Relaxed surfaces of Hf7B12AgBi (P3m1)

Miller indices refer to the conventional cell with roughly a = 3.2 Å, c = 28.6 Å. A slab's termination, or an adsorbate's site, needn't be the most stable one. Unless it was free, the lattice is the bulk crystal's, which may come from another functional.

A (01-11) slab (4 Ag, 48 B, 4 Bi and 28 Hf atoms), relaxed in r2SCAN with the first 32 atoms held:
84
Lattice="3.1577 0 0 -1.5788 28.7118 0 0 0 26.5778" pbc="T T F"
Hf 1.579 0.261 11.211
B 0 8.979 11.293
Hf 0 25.522 11.541
B 0 5.525 11.623
Hf 0 22.069 11.871
B 0 2.072 11.953
B 1.579 9.075 12.199
Hf 0 18.656 12.198
B 1.579 27.334 12.283
B 1.579 5.613 12.53
B 1.579 23.88 12.614
B 1.579 2.159 12.861
Hf 0 10.83 12.947
B 1.579 20.426 12.944
B 0 27.421 13.191
Hf 0 7.428 13.272
Bi 1.579 16.216 13.347
B 0 23.966 13.521
Hf 0 3.968 13.603
Ag 1.579 13.225 13.633
Hf 0 0.522 13.933
B 0 20.505 13.853
B 1.579 9.239 14.015
B 1.579 5.785 14.345
Hf 1.579 25.783 14.263
Hf 1.579 22.33 14.594
B 1.579 2.332 14.676
B 0 9.335 14.921
Hf 1.579 18.916 14.92
B 0 27.595 15.006
B 0 5.873 15.253
B 0 24.141 15.336
B 1.579 20.003 7.832
Hf 0 3.475 8.267
B 0 20.051 8.35
Hf 0 0.008 8.584
B 1.579 8.89 8.944
Hf 1.579 25.309 8.912
B 1.579 5.097 8.976
B 1.579 1.794 9.24
Hf 1.579 21.853 9.199
B 0 8.888 9.438
Hf 1.579 18.428 9.466
B 0 27.081 9.561
B 0 5.311 9.763
B 0 23.673 9.888
Bi 0 15.926 9.994
B 0 1.903 10.134
B 0 20.189 10.208
Hf 1.579 10.685 10.351
Hf 1.579 7.124 10.504
B 1.579 27.17 10.466
B 1.579 23.734 10.789
Hf 1.579 3.674 10.924
Ag 0 13.108 11.046
B 1.579 20.258 11.113
B 0 2.447 15.581
Hf 1.579 11.079 15.683
B 0 20.669 15.664
Hf 1.579 7.72 15.942
B 1.579 27.68 15.911
B 1.579 24.208 16.24
Hf 1.579 4.31 16.341
Ag 0 13.491 16.303
Bi 0 16.526 16.425
Hf 1.579 0.784 16.636
B 1.579 20.751 16.551
B 0 9.477 16.734
Hf 0 26.003 16.986
B 0 6.092 17.108
Hf 0 22.539 17.24
B 0 2.641 17.464
B 1.579 9.564 17.626
Hf 0 19.246 17.662
B 1.579 27.849 17.787
B 1.579 6.282 17.897
B 1.579 2.672 17.988
B 1.579 24.312 18.126
Hf 0 11.324 18.318
B 0 27.897 18.319
Hf 0 7.917 18.605
B 0 24.381 18.645
Ag 1.579 13.782 18.785
Bi 1.579 17.346 19.519

A (10-10) slab (4 Ag, 48 B, 4 Bi and 28 Hf atoms), relaxed in r2SCAN with the first 42 atoms held:
84
Lattice="3.1577 0 0 0 28.5812 0 0 0 26.8501" pbc="T T F"
B 1.579 1.732 11.146
B 1.579 5.202 11.146
B 1.579 8.68 11.146
B 1.579 19.901 11.146
B 1.579 23.378 11.146
B 1.579 26.848 11.146
Hf 0 0.001 12.058
Hf 0 3.463 12.058
Hf 0 6.938 12.058
Hf 0 10.356 12.058
Hf 0 18.218 12.058
Hf 0 21.647 12.058
Hf 0 25.115 12.058
B 1.579 1.732 12.969
B 1.579 5.201 12.969
B 1.579 8.671 12.969
Ag 1.579 12.675 12.969
Bi 1.579 15.68 12.969
B 1.579 19.909 12.969
B 1.579 23.379 12.969
B 1.579 26.849 12.969
B 0 1.732 13.881
B 0 5.202 13.881
B 0 8.68 13.881
B 0 19.901 13.881
B 0 23.378 13.881
B 0 26.848 13.881
Hf 1.579 0.001 14.792
Hf 1.579 3.463 14.792
Hf 1.579 6.938 14.792
Hf 1.579 10.356 14.792
Hf 1.579 18.218 14.792
Hf 1.579 21.647 14.792
Hf 1.579 25.115 14.792
B 0 1.732 15.704
B 0 5.201 15.704
B 0 8.671 15.704
Ag 0 12.675 15.704
Bi 0 15.68 15.704
B 0 19.909 15.704
B 0 23.379 15.704
B 0 26.849 15.704
B 1.579 19.962 7.847
B 1.579 8.715 7.877
B 0 8.684 8.386
B 0 19.962 8.367
Hf 1.579 18.24 9.325
Hf 1.579 0 9.417
Hf 1.579 3.444 9.426
Hf 1.579 6.934 9.374
Hf 1.579 10.397 9.409
Hf 1.579 21.674 9.38
Hf 1.579 25.14 9.428
Bi 0 15.695 9.63
B 0 1.72 10.235
B 0 5.167 10.24
B 0 8.672 10.244
B 0 19.924 10.231
B 0 23.421 10.243
B 0 26.864 10.238
Ag 0 12.753 10.336
B 1.579 1.737 16.612
B 1.579 5.23 16.614
B 1.579 8.699 16.598
B 1.579 19.876 16.601
B 1.579 23.354 16.611
B 1.579 26.844 16.613
Hf 0 10.405 17.435
Hf 0 0 17.508
Hf 0 3.504 17.519
Hf 0 6.989 17.457
Hf 0 18.192 17.479
Hf 0 21.596 17.452
Hf 0 25.072 17.521
Ag 1.579 12.831 18.196
B 1.579 1.746 18.501
B 1.579 5.297 18.497
B 1.579 23.281 18.498
B 1.579 26.835 18.499
B 0 1.752 19.033
B 0 5.276 19.018
Bi 1.579 16.029 19.008
B 0 23.304 19.02
B 0 26.828 19.033
